Relaxed structures from a DFT study of an adlayer of iPr-amd on Al-terminated θ-CuAl2(001)

They can include metastable forms and reference structures, such as a clean host or a free molecule. Learned potentials proposed many of the starting structures, and made any amorphous part.

A slab (Al80C32Cu30H68N8), relaxed in rev-vdW-DF2 with the first 60 atoms held:
218
Lattice="13.5152 0 0 0 13.5152 0 0 0 27.5" pbc="T T F"
Al 2.275 0.068 6
Al 5.474 0.428 6
Al 13.447 2.275 6
Al 3.131 2.635 6
Al 7.681 2.771 6
Al 10.88 3.131 6
Al 5.338 4.978 6
Al 8.537 5.338 6
Al 13.087 5.474 6
Al 2.771 5.834 6
Al 10.744 7.681 6
Al 0.428 8.041 6
Al 4.978 8.177 6
Al 8.177 8.537 6
Al 2.635 10.384 6
Al 5.834 10.744 6
Al 10.384 10.88 6
Al 0.068 11.24 6
Al 8.041 13.087 6
Al 11.24 13.447 6
Cu 0 0 7.218
Cu 9.461 1.352 7.218
Cu 5.406 2.703 7.218
Cu 1.352 4.055 7.218
Cu 10.812 5.406 7.218
Cu 6.758 6.758 7.218
Cu 2.703 8.109 7.218
Cu 12.164 9.461 7.218
Cu 8.109 10.812 7.218
Cu 4.055 12.164 7.218
Al 3.987 0.924 8.435
Al 7.186 1.284 8.435
Al 11.736 1.419 8.435
Al 1.419 1.779 8.435
Al 9.393 3.627 8.435
Al 12.591 3.987 8.435
Al 3.627 4.122 8.435
Al 6.826 4.482 8.435
Al 1.284 6.33 8.435
Al 4.482 6.69 8.435
Al 9.033 6.826 8.435
Al 12.232 7.186 8.435
Al 6.69 9.033 8.435
Al 9.889 9.393 8.435
Al 0.924 9.529 8.435
Al 4.122 9.889 8.435
Al 12.096 11.736 8.435
Al 1.779 12.096 8.435
Al 6.33 12.232 8.435
Al 9.529 12.591 8.435
Cu 0 0 9.653
Cu 9.461 1.352 9.653
Cu 5.406 2.703 9.653
Cu 1.352 4.055 9.653
Cu 10.812 5.406 9.653
Cu 6.758 6.758 9.653
Cu 2.703 8.109 9.653
Cu 12.164 9.461 9.653
Cu 8.109 10.812 9.653
Cu 4.055 12.164 9.653
Al 3.144 2.603 10.711
Al 0.442 8.031 10.71
Al 8.193 8.51 10.747
Al 7.938 13.115 10.726
Al 11.228 13.436 10.733
Al 2.294 0.035 10.775
Al 13.415 2.289 10.819
Al 7.694 2.841 10.76
Al 10.864 3.171 10.817
Al 5.317 4.982 10.829
Al 13.114 5.504 10.755
Al 2.772 5.829 10.84
Al 10.733 7.686 10.802
Al 5.007 8.155 10.83
Al 5.839 10.756 10.834
Al 10.376 10.879 10.826
Al 5.403 0.398 10.863
Al 8.567 5.379 10.864
Al 2.604 10.381 10.896
Al 0.128 11.225 10.876
Cu 0.052 0.04 12.104
Cu 9.426 1.493 12.117
Cu 5.376 2.629 12.149
Cu 1.331 4.065 12.139
Cu 10.844 5.479 12.139
Cu 2.728 8.067 12.124
Cu 8.096 10.873 12.145
Cu 6.759 6.708 12.187
Cu 12.161 9.492 12.155
Cu 4.006 12.113 12.236
Al 7.152 1.113 12.923
Al 1.845 1.735 12.908
Al 12.569 7.12 12.896
Al 11.956 11.858 12.947
Al 11.713 1.431 12.996
Al 12.572 3.922 13.008
Al 3.643 4.134 12.956
Al 7.002 4.359 12.962
Al 9.751 9.098 12.951
Al 4.326 9.779 12.964
Al 9.516 12.7 12.96
Al 6.81 9 13.077
Al 4.435 6.673 13.241
Al 0.902 9.26 13.16
Al 9.586 3.719 13.355
Al 6.306 12.093 13.446
Al 1.565 6.253 13.475
Al 1.796 12.546 13.502
Al 4.356 0.666 13.555
Al 9.05 6.541 13.554
N 1.308 10.168 14.779
H 6.234 7.142 14.924
H 13.403 1.642 15.065
H 9.594 1.833 15.074
N 4.279 6.651 15.203
H 2.991 9.034 15.215
H 12.298 9.692 15.178
H 3.787 11.434 15.196
N 9.798 3.856 15.292
C 0.379 11.039 15.345
N 0.706 12.309 15.338
H 5.134 3.063 15.405
H 12.509 5.857 15.352
N 2.003 6.159 15.42
H 10.837 8.394 15.406
H 7.699 10.753 15.352
N 6.386 12.311 15.445
H 8.939 13.051 15.397
N 4.754 0.475 15.508
H 0.459 3.846 15.488
N 9.422 6.159 15.534
H 3.131 1.692 15.559
H 5.994 4.759 15.627
C 2.408 9.817 15.737
H 12.344 13.169 15.744
H 1.44 1.156 15.771
H 7.453 2.648 15.8
C 5.614 6.858 15.799
H 13.181 7.437 15.815
C 0.359 1.153 15.932
C 9.608 2.528 15.937
H 8.428 7.902 15.863
C 12.632 10.453 15.895
C 9.816 4.977 16.033
C 3.231 6.316 15.958
H 11.826 11.185 16.035
C 13.096 6.386 16.12
C 3.323 10.985 16.086
C 7.494 11.552 16.089
C 13.386 13.245 16.123
C 5.705 13.257 16.11
H 7.365 5.667 16.215
H 5.184 8.917 16.171
H 9.659 11.649 16.222
C 8.804 12.343 16.231
C 3.962 1.487 16.261
C 6.281 5.576 16.297
C 4.69 2.814 16.38
C 0.943 5.756 16.377
C 9.227 7.362 16.408
C 10.421 8.304 16.419
H 11.691 2.305 16.519
C 0.809 4.241 16.456
C 8.22 2.453 16.564
H 3.981 3.612 16.637
H 2.76 11.768 16.61
H 1.766 3.75 16.686
C 5.662 8.08 16.699
H 10.103 9.306 16.75
H 10.678 0.883 16.817
H 0.145 1.752 16.824
H 4.128 10.644 16.754
C 10.702 1.982 16.862
H 1.196 8.394 16.891
H 6.701 8.36 16.871
H 12.821 9.937 16.852
H 8.05 1.453 16.981
H 5.486 2.814 17.138
H 12.533 6.34 17.061
H 11.211 7.96 17.099
C 1.879 9.235 17.053
H 0.078 3.961 17.232
H 8.853 12.914 17.171
H 6.035 5.278 17.328
H 8.091 3.185 17.378
H 11.229 4.218 17.443
C 10.356 4.876 17.446
H 1.226 6.127 17.369
C 7.197 10.839 17.42
C 3.413 6.084 17.452
H 7.865 9.971 17.496
H 6.163 10.482 17.481
H 2.974 0.021 17.559
C 3.298 1.069 17.583
H 1.362 10.01 17.642
C 13.411 12.898 17.621
C 6.005 13.505 17.573
H 2.405 1.691 17.738
H 4.46 6.083 17.737
H 5.182 7.956 17.682
H 2.731 8.894 17.659
H 5.82 1.029 17.844
H 2.987 5.122 17.763
H 10.681 5.845 17.817
H 13.062 11.882 17.841
H 7.048 13.293 17.804
H 10.57 2.27 17.915
C 8.726 7.189 17.864
H 8.071 6.325 18.012
H 2.91 6.866 18.039
H 0.914 13.006 18.021
H 8.152 8.083 18.142
H 12.76 0.085 18.163
H 9.623 4.465 18.156
H 5.382 12.863 18.213
H 7.4 11.463 18.299
H 3.941 1.212 18.461
H 9.55 7.128 18.586

A slab (Al80C32Cu30H68N8), relaxed in rev-vdW-DF2 with the first 60 atoms held:
218
Lattice="13.5152 0 0 0 13.5152 0 0 0 27.5" pbc="T T F"
Al 2.275 0.068 6
Al 5.474 0.428 6
Al 13.447 2.275 6
Al 3.131 2.635 6
Al 7.681 2.771 6
Al 10.88 3.131 6
Al 5.338 4.978 6
Al 8.537 5.338 6
Al 13.087 5.474 6
Al 2.771 5.834 6
Al 10.744 7.681 6
Al 0.428 8.041 6
Al 4.978 8.177 6
Al 8.177 8.537 6
Al 2.635 10.384 6
Al 5.834 10.744 6
Al 10.384 10.88 6
Al 0.068 11.24 6
Al 8.041 13.087 6
Al 11.24 13.447 6
Cu 0 0 7.218
Cu 9.461 1.352 7.218
Cu 5.406 2.703 7.218
Cu 1.352 4.055 7.218
Cu 10.812 5.406 7.218
Cu 6.758 6.758 7.218
Cu 2.703 8.109 7.218
Cu 12.164 9.461 7.218
Cu 8.109 10.812 7.218
Cu 4.055 12.164 7.218
Al 3.987 0.924 8.435
Al 7.186 1.284 8.435
Al 11.736 1.419 8.435
Al 1.419 1.779 8.435
Al 9.393 3.627 8.435
Al 12.591 3.987 8.435
Al 3.627 4.122 8.435
Al 6.826 4.482 8.435
Al 1.284 6.33 8.435
Al 4.482 6.69 8.435
Al 9.033 6.826 8.435
Al 12.232 7.186 8.435
Al 6.69 9.033 8.435
Al 9.889 9.393 8.435
Al 0.924 9.529 8.435
Al 4.122 9.889 8.435
Al 12.096 11.736 8.435
Al 1.779 12.096 8.435
Al 6.33 12.232 8.435
Al 9.529 12.591 8.435
Cu 0 0 9.653
Cu 9.461 1.352 9.653
Cu 5.406 2.703 9.653
Cu 1.352 4.055 9.653
Cu 10.812 5.406 9.653
Cu 6.758 6.758 9.653
Cu 2.703 8.109 9.653
Cu 12.164 9.461 9.653
Cu 8.109 10.812 9.653
Cu 4.055 12.164 9.653
Al 2.324 0.132 10.682
Al 3.159 2.633 10.741
Al 0.43 8.022 10.744
Al 5.496 0.401 10.845
Al 13.445 2.298 10.809
Al 7.724 2.82 10.764
Al 10.874 3.146 10.816
Al 5.34 4.999 10.822
Al 13.118 5.493 10.753
Al 2.788 5.816 10.824
Al 10.724 7.677 10.828
Al 4.955 8.148 10.808
Al 8.143 8.52 10.821
Al 5.811 10.729 10.797
Al 11.229 13.382 10.759
Al 8.564 5.386 10.852
Al 2.598 10.356 10.908
Al 10.382 10.83 10.853
Al 0.032 11.227 10.929
Al 8.041 13.069 10.862
Cu 0.002 0.068 12.051
Cu 9.499 1.372 12.138
Cu 5.431 2.655 12.127
Cu 1.383 4.033 12.119
Cu 10.835 5.402 12.132
Cu 2.704 8.006 12.135
Cu 12.144 9.46 12.208
Cu 8.06 10.784 12.184
Cu 4.092 12.128 12.151
Cu 6.742 6.767 12.262
Al 1.828 1.664 12.94
Al 3.708 4.159 12.942
Al 7.05 4.381 12.942
Al 1.788 12.227 12.871
Al 7.234 1.221 13.003
Al 11.791 1.48 12.977
Al 12.627 3.961 13.017
Al 12.557 7.04 12.968
Al 9.704 9.033 13.003
Al 6.23 9.142 13.003
Al 9.822 12.467 13.006
Al 0.852 9.194 13.24
Al 6.318 12.201 13.277
Al 9.589 3.577 13.407
Al 4.473 6.741 13.415
Al 4.376 0.77 13.507
Al 1.616 6.148 13.48
Al 3.598 9.914 13.49
Al 12.377 11.784 13.492
Al 9.085 6.436 13.555
N 1.824 10.078 14.716
C 1.342 11.53 14.714
H 7.677 10.775 14.941
N 13.449 11.695 15.037
H 1.104 3.326 15.21
H 11.228 8.296 15.244
N 6.186 12.136 15.221
H 3.327 12.102 15.26
N 4.827 0.513 15.42
H 11.433 1.486 15.387
H 8.976 1.822 15.442
N 9.74 3.715 15.363
N 2.042 5.789 15.401
N 4.315 6.367 15.378
H 2.13 13.4 15.439
H 5.923 4.394 15.539
N 9.553 6.048 15.482
H 6.18 7.187 15.473
H 4.223 2.469 15.595
H 0.014 5.731 15.574
C 2.3 12.326 15.577
H 8.934 7.975 15.74
H 7.421 5.313 15.772
H 0.526 7.782 15.763
C 7.177 11.213 15.828
H 13.117 9.296 15.859
H 10.979 12.401 15.883
H 8.738 12.707 15.907
H 13.073 3.544 16.044
C 9.914 4.873 16.022
C 3.258 5.784 15.967
H 3.341 8.175 15.966
C 5.46 12.973 15.971
C 9.605 2.436 16.119
C 0.634 3.767 16.102
C 5.609 6.486 16.109
C 1.697 9.577 16.125
H 5.772 9.584 16.052
H 11.254 10.677 16.113
H 13.292 0.554 16.244
C 6.404 5.169 16.154
C 0.848 5.289 16.154
C 4.44 1.645 16.306
C 10.891 1.657 16.331
C 9.612 7.295 16.295
C 10.984 7.948 16.262
C 0.446 8.743 16.288
H 6.463 2.343 16.417
C 13.015 11.906 16.428
H 2.273 1.582 16.505
C 11.517 11.671 16.502
H 11.778 7.257 16.571
C 2.967 8.952 16.639
H 7.415 9.24 16.612
C 6.631 10.011 16.589
C 8.292 11.946 16.568
H 3.748 9.723 16.733
H 2.238 12.115 16.66
H 10.646 0.68 16.764
H 1.544 10.46 16.753
H 9.074 11.222 16.832
H 11.009 8.814 16.94
H 11.584 2.155 17.024
H 1.024 3.26 16.995
C 13.36 13.293 17.021
C 3.16 1.481 17.141
C 5.652 2.101 17.114
H 13.472 11.158 17.101
H 6.493 4.785 17.182
H 2.75 4.22 17.338
C 3.442 5.061 17.279
H 4.455 4.671 17.359
C 10.573 4.832 17.386
H 0.23 8.554 17.351
C 5.254 12.609 17.431
H 0.853 13.329 17.445
C 8.858 2.502 17.463
H 8.086 3.281 17.475
H 11.215 3.952 17.468
H 11.199 5.713 17.523
C 5.551 7.125 17.509
H 4.612 11.714 17.452
H 11.158 11.756 17.541
H 7.975 12.442 17.497
H 8.371 1.533 17.635
C 0.694 5.8 17.605
H 4.86 7.967 17.559
H 2.805 8.51 17.637
H 6.342 10.22 17.628
H 3.079 0.518 17.655
H 5.417 2.994 17.707
C 9.081 7.237 17.741
H 12.66 0.031 17.833
H 6.024 1.345 17.814
H 13.154 6.024 17.809
H 1.259 6.721 17.783
H 6.545 7.508 17.756
H 3.121 2.267 17.909
H 8.297 6.481 17.868
H 6.186 12.351 17.941
H 8.655 8.219 17.996
H 4.755 13.378 18.012
H 3.26 5.714 18.142
H 9.852 4.809 18.211
H 9.539 2.67 18.308
H 1.009 5.051 18.344
H 5.286 6.406 18.294
H 9.871 7.041 18.477

A slab (Al80C40Cu30H85N10), relaxed in rev-vdW-DF2 with the first 60 atoms held:
245
Lattice="13.5152 0 0 0 13.5152 0 0 0 27.5" pbc="T T F"
Al 2.275 0.068 6
Al 5.474 0.428 6
Al 13.447 2.275 6
Al 3.131 2.635 6
Al 7.681 2.771 6
Al 10.88 3.131 6
Al 5.338 4.978 6
Al 8.537 5.338 6
Al 13.087 5.474 6
Al 2.771 5.834 6
Al 10.744 7.681 6
Al 0.428 8.041 6
Al 4.978 8.177 6
Al 8.177 8.537 6
Al 2.635 10.384 6
Al 5.834 10.744 6
Al 10.384 10.88 6
Al 0.068 11.24 6
Al 8.041 13.087 6
Al 11.24 13.447 6
Cu 0 0 7.218
Cu 9.461 1.352 7.218
Cu 5.406 2.703 7.218
Cu 1.352 4.055 7.218
Cu 10.812 5.406 7.218
Cu 6.758 6.758 7.218
Cu 2.703 8.109 7.218
Cu 12.164 9.461 7.218
Cu 8.109 10.812 7.218
Cu 4.055 12.164 7.218
Al 3.987 0.924 8.435
Al 7.186 1.284 8.435
Al 11.736 1.419 8.435
Al 1.419 1.779 8.435
Al 9.393 3.627 8.435
Al 12.591 3.987 8.435
Al 3.627 4.122 8.435
Al 6.826 4.482 8.435
Al 1.284 6.33 8.435
Al 4.482 6.69 8.435
Al 9.033 6.826 8.435
Al 12.232 7.186 8.435
Al 6.69 9.033 8.435
Al 9.889 9.393 8.435
Al 0.924 9.529 8.435
Al 4.122 9.889 8.435
Al 12.096 11.736 8.435
Al 1.779 12.096 8.435
Al 6.33 12.232 8.435
Al 9.529 12.591 8.435
Cu 0 0 9.653
Cu 9.461 1.352 9.653
Cu 5.406 2.703 9.653
Cu 1.352 4.055 9.653
Cu 10.812 5.406 9.653
Cu 6.758 6.758 9.653
Cu 2.703 8.109 9.653
Cu 12.164 9.461 9.653
Cu 8.109 10.812 9.653
Cu 4.055 12.164 9.653
Al 3.11 2.619 10.736
Al 7.682 2.781 10.739
Al 8.498 5.285 10.742
Al 13.053 5.481 10.721
Al 0.385 7.994 10.677
Al 5.819 10.775 10.704
Al 2.294 0.102 10.771
Al 13.45 2.28 10.796
Al 5.374 4.945 10.784
Al 2.753 5.77 10.826
Al 10.815 7.649 10.847
Al 4.945 8.249 10.765
Al 8.225 8.545 10.824
Al 10.44 10.911 10.803
Al 0.1 11.22 10.796
Al 8.125 13.064 10.84
Al 11.253 13.391 10.79
Al 5.484 0.445 10.902
Al 10.853 3.136 10.93
Al 2.73 10.332 10.906
Cu 2.582 7.958 12.059
Cu 8.222 10.803 12.107
Cu 9.522 1.343 12.175
Cu 5.479 2.719 12.201
Cu 1.33 4.098 12.154
Cu 10.718 5.355 12.207
Cu 6.73 6.823 12.168
Cu 12.221 9.396 12.156
Cu 4.085 12.259 12.22
Cu 0.109 13.502 12.179
Al 4.409 6.564 12.845
Al 9.027 6.923 12.905
Al 6.313 9.286 12.857
Al 3.55 1.159 13.019
Al 7.25 1.168 12.961
Al 11.807 1.395 12.989
Al 12.571 4.023 13.039
Al 3.611 4.084 13.032
Al 0.627 6.559 12.974
Al 9.968 9.372 13.021
Al 0.969 9.498 12.99
Al 1.821 11.939 12.966
Al 6.466 12.214 12.995
Al 8.764 3.765 13.066
Al 9.768 12.491 13.276
Al 12.373 11.625 13.396
Al 0.897 2.047 13.556
Al 6.223 4.787 13.682
Al 11.679 7.251 13.932
H 4.095 8.312 14.229
Al 4.45 10.681 14.27
H 5.181 0.277 14.426
H 10.619 3.282 14.52
H 2.167 6.047 14.924
N 3.494 1.259 15
N 8.712 3.731 15.077
H 8.232 10.314 15.098
H 9.093 6.144 15.177
H 8.621 7.883 15.166
C 3.806 7.954 15.236
H 6.568 8.872 15.242
H 7.93 12.889 15.207
H 3.925 6.864 15.275
H 2.742 8.202 15.332
H 1.732 11.312 15.306
N 9.861 12.248 15.302
H 0.966 12.945 15.267
C 4.793 0.671 15.393
H 9.197 1.221 15.393
H 10.958 1.255 15.424
H 5.802 2.577 15.351
N 12.154 11.693 15.377
N 1.327 1.942 15.498
C 10.044 3.211 15.468
H 1.394 4.573 15.476
H 0.122 9.384 15.521
H 6.858 1.182 15.579
N 6.642 4.643 15.676
C 10.056 1.739 15.833
H 13.003 2.731 15.841
C 1.996 5.428 15.814
C 8.919 7.037 15.799
H 6.27 7.254 15.831
C 2.537 1.525 15.897
C 5.881 1.614 15.856
N 11.396 7.202 15.894
H 6.791 10.958 15.884
C 1.108 12.03 15.857
C 8.51 12.292 15.939
C 7.794 4.03 16.004
C 7.885 10.908 15.956
C 10.959 11.883 15.979
H 5.557 12.314 16.023
H 11.81 4.327 16.067
N 0.129 6.822 16.142
C 6.137 8.309 16.08
N 4.397 10.12 16.132
H 3.778 12.43 16.108
H 12.699 0.328 16.206
H 2.961 5.053 16.161
H 5.034 5.778 16.189
C 4.671 8.659 16.245
C 13.302 11.391 16.281
C 4.716 12.971 16.277
C 0.232 2.219 16.47
H 4.19 3.47 16.471
C 10.817 4.073 16.465
H 8.078 6.806 16.45
H 10.035 9.487 16.47
C 13.474 9.897 16.483
H 10.304 5.017 16.636
C 10.136 7.356 16.631
C 5.667 5.07 16.737
C 12.47 6.875 16.686
H 1.681 12.268 16.76
H 10.08 1.579 16.919
H 5.888 1.756 16.945
C 1.229 6.217 16.865
H 12.585 9.437 16.929
H 8.123 10.374 16.882
C 13.077 0.964 17.012
H 6.719 8.548 16.98
H 0.842 9.713 17.108
H 2.246 8.147 17.201
H 4.352 8.322 17.246
C 4.7 4.012 17.275
C 9.999 8.73 17.263
H 13.084 11.848 17.253
C 8.261 12.974 17.311
H 4.799 13.192 17.349
H 7.274 13.453 17.286
C 2.84 1.296 17.359
H 10.946 3.567 17.436
C 8.066 3.656 17.447
H 8.719 2.784 17.503
H 10.121 6.627 17.457
C 4.1 10.512 17.478
C 10.864 11.732 17.49
H 2.67 0.24 17.599
H 8.991 0.229 17.567
H 0.259 0.385 17.635
H 3.883 1.521 17.585
H 1.46 3.701 17.552
H 0.856 5.482 17.588
H 12.231 1.262 17.651
C 0.525 3.148 17.665
C 2.027 7.209 17.716
H 13.222 3.873 17.762
H 7.13 6.375 17.826
H 9.043 8.817 17.804
H 6.15 11.131 17.821
H 9.873 11.399 17.784
H 5.192 3.291 17.939
H 3.94 4.527 17.884
N 2.887 10.515 17.882
H 11.574 11.004 17.884
H 2.218 1.886 18.024
H 7.139 3.411 17.968
H 8.553 4.478 17.99
C 6.195 5.83 17.983
H 10.806 8.941 17.975
H 11.06 12.699 17.98
H 2.974 6.756 18.057
H 8.234 12.249 18.138
C 12.255 6.584 18.174
H 11.643 5.686 18.343
H 5.433 6.565 18.282
C 5.317 10.696 18.377
H 0.562 2.592 18.615
H 1.451 7.478 18.617
H 13.209 6.433 18.684
H 11.754 7.416 18.682
H 6.342 5.155 18.838
H 5.651 9.714 18.751
H 1.395 10.312 19.249
H 5.102 11.328 19.248
H 1.774 12.7 19.185
C 2.456 10.632 19.281
H 3.286 8.685 19.819
C 2.435 12.074 19.8
H 3.436 12.531 19.803
C 3.138 9.675 20.274
H 4.109 10.043 20.63
H 2.05 12.096 20.832
H 2.489 9.546 21.154

A slab (Al80C40Cu30H85N10), relaxed in rev-vdW-DF2 with the first 60 atoms held:
245
Lattice="13.5152 0 0 0 13.5152 0 0 0 27.5" pbc="T T F"
Al 2.275 0.068 6
Al 5.474 0.428 6
Al 13.447 2.275 6
Al 3.131 2.635 6
Al 7.681 2.771 6
Al 10.88 3.131 6
Al 5.338 4.978 6
Al 8.537 5.338 6
Al 13.087 5.474 6
Al 2.771 5.834 6
Al 10.744 7.681 6
Al 0.428 8.041 6
Al 4.978 8.177 6
Al 8.177 8.537 6
Al 2.635 10.384 6
Al 5.834 10.744 6
Al 10.384 10.88 6
Al 0.068 11.24 6
Al 8.041 13.087 6
Al 11.24 13.447 6
Cu 0 0 7.218
Cu 9.461 1.352 7.218
Cu 5.406 2.703 7.218
Cu 1.352 4.055 7.218
Cu 10.812 5.406 7.218
Cu 6.758 6.758 7.218
Cu 2.703 8.109 7.218
Cu 12.164 9.461 7.218
Cu 8.109 10.812 7.218
Cu 4.055 12.164 7.218
Al 3.987 0.924 8.435
Al 7.186 1.284 8.435
Al 11.736 1.419 8.435
Al 1.419 1.779 8.435
Al 9.393 3.627 8.435
Al 12.591 3.987 8.435
Al 3.627 4.122 8.435
Al 6.826 4.482 8.435
Al 1.284 6.33 8.435
Al 4.482 6.69 8.435
Al 9.033 6.826 8.435
Al 12.232 7.186 8.435
Al 6.69 9.033 8.435
Al 9.889 9.393 8.435
Al 0.924 9.529 8.435
Al 4.122 9.889 8.435
Al 12.096 11.736 8.435
Al 1.779 12.096 8.435
Al 6.33 12.232 8.435
Al 9.529 12.591 8.435
Cu 0 0 9.653
Cu 9.461 1.352 9.653
Cu 5.406 2.703 9.653
Cu 1.352 4.055 9.653
Cu 10.812 5.406 9.653
Cu 6.758 6.758 9.653
Cu 2.703 8.109 9.653
Cu 12.164 9.461 9.653
Cu 8.109 10.812 9.653
Cu 4.055 12.164 9.653
Al 8.497 5.293 10.747
Al 2.577 10.393 10.748
Al 5.802 10.735 10.746
Al 2.29 0.108 10.839
Al 5.46 0.45 10.846
Al 3.109 2.572 10.758
Al 7.684 2.77 10.757
Al 5.315 4.991 10.768
Al 13.079 5.501 10.823
Al 10.792 7.656 10.822
Al 0.383 7.995 10.804
Al 4.956 8.221 10.756
Al 8.234 8.519 10.787
Al 10.42 10.908 10.752
Al 8.05 13.088 10.833
Al 11.261 13.42 10.758
Al 0.003 2.255 10.862
Al 10.896 3.108 10.873
Al 2.701 5.839 10.903
Al -0.001 11.267 10.883
Cu 9.49 1.342 12.126
Cu 6.74 6.765 12.112
Cu 8.159 10.822 12.111
Cu 4.074 12.211 12.116
Cu 5.504 2.722 12.186
Cu 1.331 4.098 12.172
Cu 10.733 5.334 12.155
Cu 2.598 8.053 12.165
Cu 12.159 9.478 12.189
Cu 0.072 13.494 12.203
Al 3.644 4.082 12.926
Al 6.536 9.12 12.925
Al 7.21 1.148 13.009
Al 11.824 1.399 13.005
Al 8.904 3.737 12.994
Al 12.57 3.916 13.029
Al 4.428 6.701 12.974
Al 9.01 6.89 12.961
Al 9.884 9.371 12.998
Al 0.929 9.596 12.982
Al 1.821 11.993 12.967
Al 6.36 12.207 13.019
Al 9.935 12.471 13.021
Al 4.056 9.899 13.084
Al 4.066 0.923 13.337
Al 1.515 1.847 13.388
Al 0.882 6.469 13.353
Al 11.808 7.23 13.447
Al 6.22 4.785 13.57
Al 12.336 11.636 13.949
H 10.386 2.678 14.39
H 3.04 5.279 14.777
H 7.648 9.069 14.872
H 1.339 12.76 14.908
N 8.712 3.689 14.953
H 1.612 4.263 15.092
H 0.273 9.254 15.05
H 5.464 13.038 15.157
N 3.927 0.85 15.31
H 8.805 1.058 15.34
H 6.241 8.004 15.285
N 1.804 1.843 15.42
C 9.902 2.912 15.364
N 0.626 6.547 15.405
N 11.871 7.149 15.417
H 9.839 7.252 15.402
H 2.67 11.624 15.437
H 0.079 2.906 15.467
N 6.707 4.738 15.475
H 10.692 9.596 15.464
H 12.982 0.502 15.555
C 2.365 4.898 15.563
H 2.005 9.436 15.594
H 6.647 11.233 15.556
H 3.316 7.487 15.717
C 7.131 8.513 15.682
C 1.717 12.097 15.711
H 6.411 1.755 15.776
H 11.947 3.323 15.79
H 10.942 4.764 15.775
C 0.953 9.627 15.84
H 10.457 0.884 15.917
C 9.581 1.549 15.947
C 7.829 4.119 15.862
H 4.951 5.7 15.861
N 12.803 11.48 15.868
C 5.016 0.091 15.996
C 2.912 1.379 16.017
H 7.849 7.739 15.983
C 10.972 3.714 16.093
C 13.024 6.91 16.058
C 10.62 7.514 16.141
C 0.599 2.259 16.198
H 2.97 4.288 16.23
H 8.288 10.899 16.151
C 0.681 11.083 16.183
C 1.74 6.074 16.264
C 10.522 9.008 16.38
C 7.222 10.889 16.432
C 6.159 0.966 16.504
C 13.214 1.067 16.468
H 4.681 3.293 16.486
C 5.713 5.207 16.485
H 1.932 12.796 16.524
H 7.047 0.334 16.647
C 2.802 7.104 16.616
H 4.607 11.536 16.601
H 0.716 9.013 16.715
H 9.529 9.258 16.771
C 6.722 9.481 16.81
N 10.8 12.206 16.838
H 12.271 1.401 16.916
H 9.234 1.6 16.983
N 5.282 9.444 16.97
C 11.994 11.72 16.976
C 4.587 12.547 17.026
H 11.268 9.341 17.113
H 0.17 0.377 17.183
H 10.922 3.651 17.191
C 5.029 4.047 17.202
H 1.308 5.694 17.199
H 2.463 7.985 17.173
H 7.071 11.606 17.247
C 8.092 3.858 17.329
H 3.558 6.623 17.253
H 0.822 11.111 17.264
H 7.224 6.538 17.402
H 9.137 6.642 17.441
C 10.228 6.77 17.438
H 5.586 7.179 17.439
H 3.59 12.684 17.439
H 5.925 1.439 17.469
C 3.03 1.472 17.528
C 0.663 3.082 17.506
H 10.673 5.777 17.528
C 6.176 6.255 17.527
H 9.03 12.959 17.487
H 7.715 2.861 17.592
H 13.234 3.643 17.575
H 1.474 3.809 17.556
H 9.157 3.877 17.555
C 13.08 7.069 17.571
H 7.27 9.169 17.728
H 2.896 2.507 17.844
H 4.176 4.434 17.781
H 4 1.143 17.89
H 5.695 3.559 17.923
H 0.561 7.369 17.91
H 12.378 7.836 17.9
H 5.279 12.549 17.884
H 2.257 0.872 18.03
H 7.6 4.584 17.972
C 9.928 12.545 17.977
H 12.821 6.131 18.086
C 4.715 9.633 18.172
N 3.395 9.764 18.21
H 10.854 0.995 18.322
H 10.479 7.343 18.341
H 9.084 10.53 18.257
H 0.716 2.439 18.395
H 12.98 10.345 18.377
C 12.566 11.364 18.351
H 6.054 5.873 18.553
H 13.368 12.052 18.664
C 10.454 0.151 18.898
C 9.385 11.395 18.855
H 1.552 9.723 19.066
H 11.787 11.414 19.107
H 6.381 10.494 19.281
C 5.614 9.716 19.412
C 2.603 9.799 19.424
H 8.492 11.756 19.391
H 9.628 0.528 19.523
H 2.452 11.968 19.477
H 6.149 8.765 19.578
H 10.09 11.046 19.623
H 11.247 13.321 19.577
H 2.719 7.656 19.79
C 2.647 11.142 20.18
H 5.059 9.951 20.322
C 2.758 8.59 20.372
H 3.624 11.333 20.649
H 3.704 8.595 20.932
H 1.879 11.173 20.971
H 1.936 8.571 21.107
